Relaxed structures from a DFT study of interstitial H in amorphous Ga-Zn oxide (Ga:Zn = 1:1)

They can include metastable forms and reference structures, such as a clean host or a free molecule. Learned potentials proposed many of the starting structures, and made any amorphous part.

A periodic cell (Ga36HO90Zn36, charge +1), relaxed in HSE06:
163
Lattice="12.6926 0 0 0 12.6926 0 0 0 12.6926" pbc="T T T"
Zn 10.674 2.727 0.115
O 11.011 7.864 0.144
O 4.256 9.366 0.07
O 5.596 3.027 0.213
O 7.628 12.661 0.312
O 1.97 3.42 0.351
O 11.659 4.812 0.406
Ga 7.362 6.773 0.389
O 4.285 12.597 0.388
O 8.705 2.954 0.666
Ga 1.167 1.836 0.771
Ga 2.499 9.23 0.754
Zn 7.288 10.696 0.761
O 8.893 5.897 0.925
O 9.286 10.434 1.112
O 12.151 2.283 1.344
Ga 8.205 1.312 1.381
O 2.233 10.979 1.403
O 11.952 11.757 1.48
O 3.988 5.365 1.566
O 6.059 7.233 1.589
Ga 5.109 8.774 1.555
O 0.643 8.939 1.732
Ga 3.349 12.388 1.928
Zn 2.84 3.944 2.03
Ga 5.791 2.995 2.081
Ga 10.169 11.691 2.074
O 2.1 1.059 2.176
Zn 12.142 4.249 2.229
O 3.372 8.327 2.225
O 6.067 10.167 2.236
Ga 0.621 10.754 2.227
O 9.687 0.736 2.288
Zn 8.689 4.479 2.325
O 6.675 4.555 2.369
O 6.798 1.567 2.529
Ga 5.376 5.856 2.629
Ga 12.447 7.871 2.869
Zn 11.1 1.868 2.998
O 10.439 3.7 3.128
O 4.283 2.997 3.153
O 1.272 3.807 3.167
O 12.464 6.049 3.255
O 10.751 8.176 3.346
O 4.211 12.171 3.584
Zn 6.061 0.312 3.809
Zn 1.588 1.92 3.849
Ga 2.773 8.015 3.904
O 10.304 11.364 3.927
Zn 10.352 6.466 4.028
O 7.863 8.71 3.983
Ga 6.744 10.111 3.981
O 0.767 11.068 3.981
O 7.584 11.781 3.994
O 8.724 5.488 4.074
O 5.465 6.683 4.222
O 12.453 1.352 4.341
Ga 1.164 5.255 4.295
Zn 9.648 9.362 4.272
O 0.839 8.258 4.407
O 2.68 6.288 4.478
Zn 7.38 6.897 4.561
Zn 12.015 12.073 4.584
Ga 4.394 2.753 4.976
Zn 9.91 4.108 4.996
O 3.118 9.399 4.979
Ga 3.926 11.042 5.05
H 0.609 7.689 5.147
Ga 8.932 11.855 5.23
O 5.758 1.567 5.311
O 2.715 2.107 5.491
O 5.66 10.551 5.457
Zn 1.344 10.11 5.581
Zn 4.315 6.222 5.679
O 0.672 4.558 5.873
O 10.587 5.91 5.944
O 4.503 4.284 6.023
O 9.277 10.206 5.989
O 10.653 2.737 6.08
Ga 12.122 1.679 6.174
O 2.683 11.569 6.393
O 11.856 12.527 6.447
O 7.711 6.958 6.459
O 8.536 0.344 6.575
Zn 2.336 0.764 6.924
Ga 6.645 1.505 6.905
Zn 1.919 3.526 6.854
O 12.668 9.684 6.895
Zn 12.079 5.39 7.027
Ga 9.312 6.506 7.121
O 4.641 7.294 7.242
Zn 9.578 1.888 7.401
O 0.752 1.997 7.419
O 7.869 2.817 7.362
Zn 6.059 10.737 7.374
Ga 9.368 9.68 7.718
Ga 4.666 4.096 7.849
Zn 6.463 7.092 7.837
Ga 12.19 11.31 7.764
O 6.218 0.001 7.944
O 0.517 6.687 7.982
O 5.339 2.406 8.088
O 9.872 7.974 8.122
Ga 0.515 8.464 8.194
O 2.947 4.039 8.404
O 8.942 5.262 8.439
O 4.546 10.169 8.378
O 7.737 10.288 8.417
Ga 2.863 11.062 8.425
Zn 8.219 12.201 8.383
Ga 3.93 8.413 8.492
O 2.232 9.142 8.481
O 10.547 10.908 8.523
O 3.265 0.249 8.582
Ga 7.514 4.074 8.651
O 11.533 4.509 8.725
O 5.98 5.107 8.655
O 10.868 1.396 8.766
O 0.939 11.477 8.921
Ga 4.902 0.921 9.09
Zn 12.328 2.701 9.096
Zn 0.293 5.559 9.556
O 7.147 7.631 9.624
Ga 9.982 4.463 9.884
Zn 9.123 7.432 9.901
O 12.578 8.902 9.884
O 8.544 0.315 10.081
O 4.182 7.568 10.09
Ga 2.741 3.612 10.234
Zn 11.02 10.148 10.232
O 8.187 3.597 10.275
O 0.903 3.664 10.288
Zn 5.698 6.404 10.339
Zn 7.326 9.443 10.339
Ga 10.084 1.294 10.417
Zn 2.273 0.371 10.59
O 3.43 1.961 10.615
Ga 1.202 10.219 10.563
O 2.848 11.167 10.59
O 5.709 0.69 10.696
O 9.435 9.279 10.807
O 10.681 3.031 10.883
O 10.062 6.04 10.862
O 3.575 5.04 11.032
Zn 2.676 6.885 10.979
Ga 7.211 12.53 11.243
O 0.848 6.29 11.258
O 6.54 10.795 11.463
O 12.35 10.861 11.46
Zn 12.623 7.966 11.737
O 1.713 8.803 11.837
Zn 4.485 11.032 11.799
O 6.474 5.583 11.948
O 10.628 0.634 12.037
Zn 7.425 3.761 12.045
O 0.968 0.673 12.05
Zn 4.65 1.531 12.132
Zn 0.653 4.512 12.121
Ga 12.131 12.393 12.379
Zn 4.669 4.79 12.555
O 7.795 8.468 12.629
Ga 10.439 6.086 12.658
Ga 9.547 9.013 12.654

A periodic cell (Ga36HO90Zn36, charge +1), relaxed in r2SCAN:
163
Lattice="12.6926 0 0 0 12.6926 0 0 0 12.6926" pbc="T T T"
O 4.246 9.445 0.036
Zn 10.673 2.752 0.106
Ga 10.49 6.095 0.106
O 11.007 7.914 0.138
O 5.59 3.043 0.197
O 11.616 4.661 0.292
Ga 7.366 6.78 0.34
O 7.619 12.658 0.31
O 1.98 3.434 0.391
O 4.219 12.641 0.392
O 8.691 2.963 0.658
Ga 2.492 9.266 0.722
Ga 1.158 1.852 0.804
Zn 7.279 10.685 0.753
O 8.861 5.887 0.931
O 9.281 10.415 1.148
Ga 8.159 1.335 1.378
O 12.138 2.265 1.376
O 2.187 10.994 1.44
O 6.047 7.233 1.525
Ga 5.101 8.778 1.496
O 11.931 11.794 1.505
O 4.021 5.385 1.585
O 0.568 8.956 1.612
Ga 3.304 12.414 1.947
Ga 5.738 3.009 2.076
Zn 2.791 4.046 2.065
Ga 10.134 11.73 2.065
O 2.06 1.093 2.244
Zn 12.052 4.315 2.225
O 3.374 8.31 2.151
O 6.062 10.159 2.218
Ga 0.561 10.715 2.226
O 9.636 0.762 2.305
Zn 8.671 4.485 2.346
O 6.665 4.541 2.415
O 11.449 6.255 2.421
O 6.723 1.55 2.51
Ga 12.444 7.731 2.63
Ga 5.412 5.897 2.659
Zn 11.084 1.861 3.006
O 4.22 3.009 3.15
O 10.384 3.661 3.154
O 1.16 4.079 3.175
O 4.173 12.11 3.586
Zn 5.993 0.298 3.802
Zn 1.553 2.097 3.847
Ga 2.786 7.808 3.804
O 7.98 8.733 3.845
O 0.976 7.207 3.897
O 10.259 11.414 3.934
Zn 10.364 6.46 3.999
Ga 6.749 10.069 3.95
O 0.549 10.789 4.016
O 7.513 11.778 4.037
O 8.724 5.509 4.105
O 11.221 8.398 4.055
O 5.622 6.826 4.195
O 12.472 1.367 4.343
Zn 9.639 9.479 4.292
Ga 1.406 5.433 4.444
O 3.123 6.101 4.458
Zn 7.493 6.957 4.566
Zn 12.025 12.092 4.552
H 11.769 8.554 4.845
O 2.927 9.285 4.858
Ga 4.42 2.798 4.975
Zn 9.914 4.118 5.016
Ga 3.875 10.891 4.982
Ga 8.89 11.91 5.241
O 5.736 1.55 5.311
O 5.599 10.366 5.419
O 2.709 2.189 5.482
Zn 1.326 10.05 5.645
Zn 4.595 6.26 5.721
O 0.731 4.614 5.89
O 10.631 5.923 5.931
O 4.718 4.293 6.028
O 9.206 10.256 6.022
O 10.669 2.766 6.115
Ga 12.115 1.671 6.189
O 2.656 11.516 6.326
O 11.829 12.516 6.417
O 7.8 7.104 6.469
O 8.514 0.402 6.586
Zn 2.357 0.759 6.837
O 12.58 9.619 6.845
Ga 6.666 1.516 6.893
Zn 1.9 3.523 6.906
Zn 12.107 5.396 7.043
Ga 9.376 6.536 7.133
O 4.77 7.379 7.248
O 7.884 2.862 7.346
Zn 6.04 10.706 7.326
Zn 9.581 1.923 7.442
O 0.759 1.98 7.421
Ga 9.333 9.672 7.739
Ga 12.146 11.292 7.731
Ga 4.719 4.082 7.85
Zn 6.567 7.177 7.878
O 6.205 12.666 7.898
O 0.528 6.661 8.043
O 5.384 2.392 8.13
O 9.932 7.996 8.16
Ga 0.499 8.442 8.182
O 2.988 4.057 8.386
O 2.229 9.137 8.368
O 4.538 10.205 8.387
O 7.694 10.272 8.426
Ga 2.838 11.071 8.392
Zn 8.191 12.186 8.372
O 3.241 0.258 8.512
O 8.962 5.318 8.468
Ga 3.942 8.436 8.48
O 10.51 10.931 8.519
Ga 7.543 4.107 8.658
O 11.532 4.508 8.734
O 6.003 5.134 8.663
O 10.883 1.349 8.754
O 0.911 11.444 8.867
Ga 4.894 0.874 9.055
Zn 12.308 2.692 9.128
Zn 0.265 5.558 9.611
O 7.184 7.617 9.677
Ga 10 4.487 9.935
Zn 9.168 7.417 9.941
O 12.572 8.922 9.871
O 8.502 0.343 10.057
O 4.17 7.583 10.082
Ga 2.76 3.633 10.213
Zn 11.021 10.182 10.225
O 8.21 3.611 10.283
O 0.92 3.665 10.279
Zn 5.667 6.385 10.315
Ga 10.075 1.272 10.409
Zn 7.311 9.426 10.366
Zn 2.278 0.406 10.621
O 3.431 1.974 10.599
Ga 1.183 10.251 10.551
O 2.826 11.209 10.562
O 5.615 0.56 10.7
O 10.708 2.995 10.85
O 9.432 9.318 10.782
O 10.099 6.051 10.942
O 3.587 5.062 11.025
Zn 2.659 6.906 10.968
Ga 7.197 12.521 11.238
O 0.849 6.295 11.309
O 6.545 10.781 11.48
O 12.343 10.889 11.462
Zn 12.613 7.989 11.723
O 1.718 8.826 11.794
Zn 4.49 11.108 11.767
O 6.469 5.577 11.919
O 10.588 0.615 12.047
Zn 7.437 3.789 12.05
O 0.966 0.697 12.067
Zn 4.637 1.556 12.126
Zn 0.661 4.484 12.123
Ga 12.121 12.421 12.397
Zn 4.665 4.817 12.564
O 7.787 8.49 12.601
Ga 9.54 9.041 12.619

A periodic cell (Ga36HO90Zn36, charge +1), relaxed in HSE06:
163
Lattice="12.6926 0 0 0 12.6926 0 0 0 12.6926" pbc="T T T"
O 4.245 9.448 0.048
Zn 10.671 2.756 0.099
Ga 10.482 6.094 0.086
O 11.001 7.905 0.126
O 5.588 3.039 0.203
O 11.613 4.672 0.291
Ga 7.366 6.78 0.344
O 7.617 12.662 0.309
O 1.965 3.433 0.405
O 4.2 12.643 0.388
O 8.688 2.955 0.653
Ga 2.494 9.273 0.729
Ga 1.149 1.855 0.815
Zn 7.286 10.684 0.751
O 8.863 5.888 0.922
O 9.288 10.415 1.142
Ga 8.158 1.335 1.376
O 12.133 2.273 1.377
O 6.045 7.234 1.522
Ga 5.097 8.774 1.5
O 2.184 10.99 1.46
O 11.926 11.783 1.497
O 4.028 5.379 1.584
O 0.557 8.954 1.625
Ga 3.297 12.416 1.946
Ga 5.742 3.013 2.078
Zn 2.792 4.048 2.067
O 3.37 8.306 2.147
Ga 10.133 11.731 2.059
O 2.063 1.1 2.247
Zn 12.048 4.323 2.224
O 6.069 10.144 2.218
Ga 0.554 10.711 2.227
O 9.635 0.758 2.294
Zn 8.674 4.498 2.349
O 6.667 4.541 2.411
O 11.465 6.261 2.44
O 6.725 1.555 2.505
Ga 5.417 5.893 2.651
Ga 12.447 7.736 2.655
Zn 11.078 1.867 3.002
O 4.231 3.017 3.155
O 10.384 3.665 3.157
O 1.165 4.088 3.184
O 4.176 12.108 3.577
Zn 5.994 0.309 3.803
Ga 2.785 7.815 3.8
Zn 1.544 2.097 3.853
O 0.982 7.214 3.909
O 7.98 8.744 3.862
O 10.245 11.423 3.929
Zn 10.372 6.455 4.007
Ga 6.746 10.071 3.95
O 0.534 10.789 4.012
O 7.503 11.777 4.046
O 8.729 5.514 4.106
O 11.218 8.395 4.077
O 5.626 6.806 4.19
O 12.465 1.361 4.345
Zn 9.642 9.488 4.297
Ga 1.413 5.441 4.446
O 3.121 6.115 4.453
Zn 7.492 6.96 4.566
Zn 12.012 12.09 4.554
O 2.932 9.295 4.837
H 11.759 8.548 4.867
Ga 4.417 2.802 4.976
Zn 9.912 4.112 5.018
Ga 3.876 10.895 4.973
Ga 8.878 11.91 5.241
O 5.736 1.562 5.312
O 5.595 10.37 5.413
O 2.714 2.184 5.482
Zn 1.334 10.059 5.633
Zn 4.594 6.256 5.715
O 0.753 4.639 5.9
O 10.626 5.912 5.939
O 4.702 4.289 6.037
O 9.216 10.268 6.024
O 10.67 2.745 6.101
Ga 12.115 1.658 6.19
O 2.665 11.512 6.32
O 11.855 12.505 6.422
O 7.801 7.091 6.467
O 8.508 0.4 6.582
Zn 2.359 0.751 6.841
O 12.599 9.608 6.845
Ga 6.657 1.523 6.893
Zn 1.904 3.519 6.9
Zn 12.115 5.413 7.043
Ga 9.372 6.531 7.133
O 4.766 7.376 7.249
O 7.873 2.859 7.35
Zn 6.029 10.713 7.325
Zn 9.575 1.922 7.424
O 0.757 1.982 7.412
Ga 9.338 9.68 7.735
Ga 12.161 11.274 7.725
Ga 4.717 4.078 7.855
Zn 6.566 7.17 7.868
O 6.203 12.673 7.893
O 5.38 2.39 8.132
O 0.527 6.669 8.053
O 9.916 7.998 8.149
Ga 0.516 8.446 8.187
O 2.992 4.043 8.391
O 2.24 9.133 8.371
O 4.537 10.196 8.389
O 7.701 10.28 8.416
Ga 2.843 11.066 8.399
Zn 8.175 12.196 8.373
O 3.255 0.246 8.506
O 8.959 5.311 8.46
Ga 3.946 8.429 8.483
O 10.53 10.914 8.512
Ga 7.542 4.107 8.655
O 11.526 4.515 8.735
O 6.002 5.126 8.662
O 10.869 1.361 8.752
O 0.921 11.427 8.86
Ga 4.895 0.873 9.054
Zn 12.297 2.702 9.12
Zn 0.262 5.558 9.612
O 7.183 7.626 9.667
Ga 9.992 4.487 9.929
Zn 9.166 7.422 9.933
O 12.586 8.923 9.873
O 8.502 0.341 10.062
O 4.169 7.569 10.077
Ga 2.753 3.623 10.211
Zn 11.028 10.173 10.22
O 8.205 3.62 10.277
O 0.917 3.666 10.278
Zn 5.686 6.395 10.311
Ga 10.072 1.274 10.404
Zn 7.327 9.44 10.353
O 3.422 1.967 10.601
Ga 1.184 10.251 10.553
O 2.823 11.206 10.562
Zn 2.281 0.398 10.651
O 5.624 0.571 10.694
O 10.692 2.996 10.843
O 9.437 9.316 10.786
O 10.084 6.048 10.934
O 3.572 5.043 11.036
Zn 2.668 6.882 10.972
Ga 7.197 12.526 11.241
O 0.85 6.298 11.307
O 12.346 10.899 11.449
O 6.55 10.787 11.477
Zn 12.626 7.991 11.731
O 1.716 8.84 11.809
Zn 4.49 11.103 11.774
O 6.468 5.583 11.923
O 10.599 0.617 12.032
Zn 7.437 3.791 12.048
O 0.962 0.694 12.088
Zn 4.641 1.555 12.121
Zn 0.661 4.488 12.121
Ga 12.119 12.418 12.395
Zn 4.671 4.812 12.562
O 7.797 8.482 12.604
Ga 9.542 9.037 12.619

A periodic cell (Ga36HO90Zn36, charge +1), relaxed in r2SCAN:
163
Lattice="12.6926 0 0 0 12.6926 0 0 0 12.6926" pbc="T T T"
Zn 10.661 2.755 0.124
O 10.986 7.861 0.125
O 4.273 9.401 0.082
O 5.646 3.064 0.241
O 4.013 12.647 0.212
O 7.559 12.688 0.312
O 1.974 3.451 0.411
O 11.619 4.778 0.408
Ga 7.356 6.78 0.372
O 8.702 2.959 0.667
Ga 2.518 9.184 0.796
Zn 7.289 10.715 0.761
Ga 1.138 1.899 0.891
O 8.872 5.882 0.916
O 9.259 10.446 1.069
Ga 8.175 1.329 1.389
O 12.103 2.306 1.394
O 2.192 10.96 1.367
O 11.928 11.702 1.444
O 4.025 5.404 1.549
O 6.102 7.262 1.613
Ga 5.139 8.799 1.57
O 0.627 8.867 1.633
Ga 3.282 12.383 1.91
Ga 5.786 3.03 2.123
Zn 2.809 4.082 2.103
Ga 10.146 11.683 2.059
O 3.424 8.328 2.241
O 6.088 10.212 2.23
Ga 0.576 10.664 2.179
O 9.668 0.733 2.266
O 2.069 1.057 2.251
Zn 12.098 4.259 2.272
Zn 8.685 4.511 2.363
O 6.684 4.58 2.425
O 6.752 1.557 2.534
Ga 5.385 5.899 2.662
Zn 11.046 1.867 3.029
Ga 12.537 7.876 2.968
O 4.262 3.044 3.167
O 10.374 3.681 3.152
O 1.241 3.873 3.204
O 12.357 6.011 3.248
O 10.807 8.243 3.334
O 4.194 12.134 3.529
Zn 6.034 0.3 3.842
Zn 1.593 2.026 3.875
Ga 2.784 7.915 3.909
O 10.322 11.373 3.902
Zn 10.41 6.52 4.031
O 7.904 8.757 3.973
Ga 6.775 10.15 3.982
O 0.723 10.93 3.95
O 7.609 11.825 4.006
O 8.757 5.569 4.081
O 5.507 6.747 4.248
O 12.467 1.371 4.319
Ga 1.128 5.389 4.337
O 2.838 6.117 4.346
Zn 9.7 9.376 4.298
O 0.974 8.009 4.387
Zn 12.079 12.097 4.484
Zn 7.419 6.955 4.559
Ga 4.412 2.81 4.987
Zn 9.921 4.168 5.018
O 3.14 9.317 5.012
Ga 3.878 10.988 5.011
Ga 8.988 11.889 5.231
O 5.723 1.56 5.334
Zn 1.218 9.728 5.416
O 5.65 10.583 5.43
O 2.721 2.18 5.496
Zn 4.337 6.238 5.683
O 0.661 4.598 5.894
O 10.592 5.934 5.966
O 9.328 10.23 6.006
Ga 12.079 1.68 6.146
O 10.631 2.764 6.083
O 4.593 4.313 6.051
O 11.607 12.538 6.31
O 2.699 11.564 6.36
O 7.704 7.039 6.475
O 8.522 0.358 6.583
Zn 2.413 0.771 6.817
Ga 6.637 1.505 6.924
Zn 1.864 3.521 6.867
O 12.636 9.644 6.887
Zn 12.104 5.477 7.044
Ga 9.295 6.511 7.127
O 4.579 7.301 7.275
Zn 6.053 10.76 7.334
O 0.726 1.933 7.391
Zn 9.57 1.894 7.411
O 7.869 2.83 7.351
Ga 11.997 11.273 7.543
Ga 9.312 9.648 7.727
Zn 6.424 7.116 7.83
Ga 4.65 4.107 7.875
O 6.204 0.003 7.965
O 0.589 6.682 8.059
O 9.891 7.967 8.141
O 5.382 2.441 8.162
Ga 0.49 8.458 8.21
Ga 2.938 11.128 8.316
O 2.922 3.984 8.409
O 8.922 5.257 8.436
O 4.563 10.16 8.371
O 7.696 10.278 8.415
Zn 8.203 12.193 8.366
O 3.282 0.275 8.492
Ga 3.888 8.436 8.531
O 10.501 10.89 8.526
O 2.175 9.274 8.635
O 0.824 11.674 8.603
Ga 7.483 4.07 8.653
O 11.538 4.52 8.724
O 5.965 5.143 8.667
O 10.895 1.374 8.75
H 0.801 12.596 8.889
Ga 4.858 0.952 9.124
Zn 12.326 2.709 9.079
Zn 0.281 5.535 9.604
O 7.147 7.628 9.618
Ga 9.969 4.455 9.871
Zn 9.127 7.434 9.91
O 12.591 8.884 9.921
O 8.566 0.307 10.06
O 4.153 7.572 10.12
Ga 2.728 3.543 10.241
Zn 11.081 10.173 10.235
O 0.891 3.621 10.314
O 8.174 3.59 10.276
Zn 5.692 6.41 10.33
Zn 7.331 9.419 10.346
Ga 10.11 1.278 10.411
O 2.832 11.185 10.532
O 3.498 1.923 10.637
Ga 1.336 10.05 10.597
O 5.7 0.612 10.709
O 9.467 9.318 10.777
O 10.679 3.022 10.88
O 10.056 6.033 10.856
O 3.581 4.988 11.011
Zn 2.671 6.801 10.989
Zn 2.553 0.293 11.227
Ga 7.248 12.515 11.221
O 0.839 6.251 11.308
O 12.502 10.945 11.331
O 6.557 10.78 11.46
Zn 4.548 10.981 11.722
Zn 12.637 7.925 11.82
O 6.463 5.588 11.938
O 1.775 8.704 11.857
O 10.635 0.596 12.028
Zn 7.46 3.798 12.056
O 0.961 0.733 12.176
Zn 4.799 1.572 12.156
Zn 0.63 4.472 12.156
Ga 12.157 12.384 12.376
Zn 4.666 4.792 12.55
O 7.787 8.461 12.551
Ga 9.539 9.02 12.62
Ga 10.424 6.078 12.659

A periodic cell (Ga36HO90Zn36, charge +1), relaxed in HSE06:
163
Lattice="12.6926 0 0 0 12.6926 0 0 0 12.6926" pbc="T T T"
Zn 10.657 2.753 0.119
O 10.984 7.857 0.117
O 4.267 9.405 0.091
O 5.641 3.057 0.245
O 4.005 12.649 0.216
O 7.561 12.687 0.312
O 1.96 3.449 0.425
O 11.622 4.785 0.406
Ga 7.357 6.78 0.375
O 8.698 2.949 0.66
Ga 2.517 9.192 0.807
Zn 7.295 10.71 0.759
Ga 1.131 1.899 0.9
O 8.872 5.881 0.908
O 9.267 10.444 1.068
Ga 8.173 1.327 1.386
O 12.1 2.31 1.393
O 2.191 10.959 1.39
O 11.922 11.699 1.441
O 4.032 5.393 1.553
O 6.095 7.258 1.603
Ga 5.134 8.792 1.569
O 0.623 8.871 1.645
Ga 3.277 12.388 1.912
Ga 5.791 3.032 2.122
Zn 2.814 4.071 2.105
Ga 10.144 11.687 2.054
O 3.421 8.321 2.235
O 6.092 10.195 2.228
Ga 0.568 10.664 2.179
O 9.665 0.732 2.259
O 2.073 1.065 2.255
Zn 12.1 4.265 2.269
Zn 8.688 4.526 2.369
O 6.686 4.577 2.423
O 6.753 1.56 2.528
Ga 5.39 5.894 2.656
Zn 11.04 1.875 3.025
Ga 12.535 7.877 2.971
O 4.275 3.045 3.171
O 10.379 3.689 3.153
O 1.244 3.879 3.213
O 12.369 6.015 3.249
O 10.816 8.239 3.36
O 4.196 12.131 3.523
Zn 6.032 0.312 3.84
Zn 1.582 2.029 3.881
Ga 2.781 7.918 3.901
O 0.685 10.919 3.949
O 10.299 11.384 3.897
Zn 10.428 6.514 4.047
O 7.894 8.763 3.985
Ga 6.762 10.147 3.982
O 7.59 11.819 4.02
O 8.768 5.574 4.084
O 5.513 6.728 4.242
O 12.459 1.366 4.322
Ga 1.135 5.396 4.337
O 2.838 6.129 4.347
Zn 9.687 9.386 4.28
O 0.978 7.999 4.38
Zn 12.056 12.098 4.485
Zn 7.421 6.954 4.563
Ga 4.412 2.812 4.988
Zn 9.92 4.163 5.019
O 3.129 9.329 4.984
Ga 3.877 10.99 5.004
Ga 8.97 11.882 5.234
O 5.727 1.571 5.335
Zn 1.206 9.716 5.399
O 5.64 10.571 5.426
O 2.726 2.175 5.498
Zn 4.342 6.233 5.679
O 0.684 4.626 5.902
O 10.592 5.925 5.977
O 9.334 10.234 6.003
Ga 12.08 1.669 6.148
O 10.634 2.75 6.073
O 4.586 4.308 6.058
O 11.628 12.532 6.319
O 2.721 11.569 6.361
O 7.71 7.022 6.476
O 8.519 0.354 6.582
Zn 2.42 0.768 6.826
Ga 6.627 1.511 6.926
Zn 1.869 3.519 6.861
O 12.649 9.639 6.891
Zn 12.115 5.489 7.047
Ga 9.297 6.508 7.13
O 4.587 7.304 7.272
Zn 6.046 10.763 7.331
O 0.726 1.937 7.385
Zn 9.565 1.891 7.393
O 7.859 2.825 7.359
Ga 12.01 11.263 7.542
Ga 9.319 9.653 7.719
Zn 6.43 7.109 7.825
Ga 4.654 4.101 7.877
O 6.203 0.007 7.958
O 0.584 6.694 8.073
O 9.877 7.97 8.136
O 5.371 2.432 8.16
Ga 0.513 8.467 8.216
Ga 2.944 11.116 8.307
O 2.93 3.978 8.41
O 8.926 5.252 8.433
O 4.569 10.156 8.379
O 7.705 10.284 8.403
Zn 8.191 12.2 8.369
O 3.287 0.259 8.499
Ga 3.896 8.432 8.527
O 10.517 10.877 8.518
O 2.194 9.27 8.608
O 0.831 11.673 8.599
Ga 7.489 4.073 8.653
O 11.535 4.528 8.729
O 5.967 5.131 8.667
O 10.88 1.387 8.751
H 0.813 12.596 8.87
Ga 4.857 0.946 9.122
Zn 12.315 2.718 9.076
Zn 0.281 5.536 9.606
O 7.147 7.635 9.615
Ga 9.968 4.46 9.874
Zn 9.128 7.437 9.909
O 12.616 8.902 9.922
O 8.559 0.308 10.066
O 4.152 7.561 10.11
Ga 2.727 3.54 10.236
Zn 11.083 10.167 10.227
O 0.894 3.625 10.311
O 8.174 3.6 10.274
Zn 5.705 6.417 10.328
Zn 7.344 9.435 10.329
Ga 10.101 1.284 10.407
O 2.821 11.182 10.54
O 3.489 1.921 10.635
Ga 1.327 10.067 10.624
O 5.7 0.615 10.704
O 9.471 9.316 10.783
O 10.668 3.024 10.875
O 10.047 6.032 10.859
O 3.571 4.976 11.024
Zn 2.68 6.79 10.992
Zn 2.547 0.294 11.234
Ga 7.242 12.517 11.226
O 0.843 6.256 11.306
O 12.49 10.952 11.336
O 6.558 10.784 11.456
Zn 4.543 10.977 11.726
Zn 12.646 7.925 11.824
O 6.463 5.594 11.941
O 1.771 8.72 11.874
O 10.64 0.603 12.015
Zn 4.792 1.572 12.146
Zn 7.459 3.799 12.056
O 0.958 0.726 12.194
Zn 0.636 4.477 12.153
Ga 12.15 12.389 12.378
Zn 4.672 4.788 12.551
O 7.798 8.456 12.561
Ga 9.542 9.017 12.622
Ga 10.424 6.077 12.656
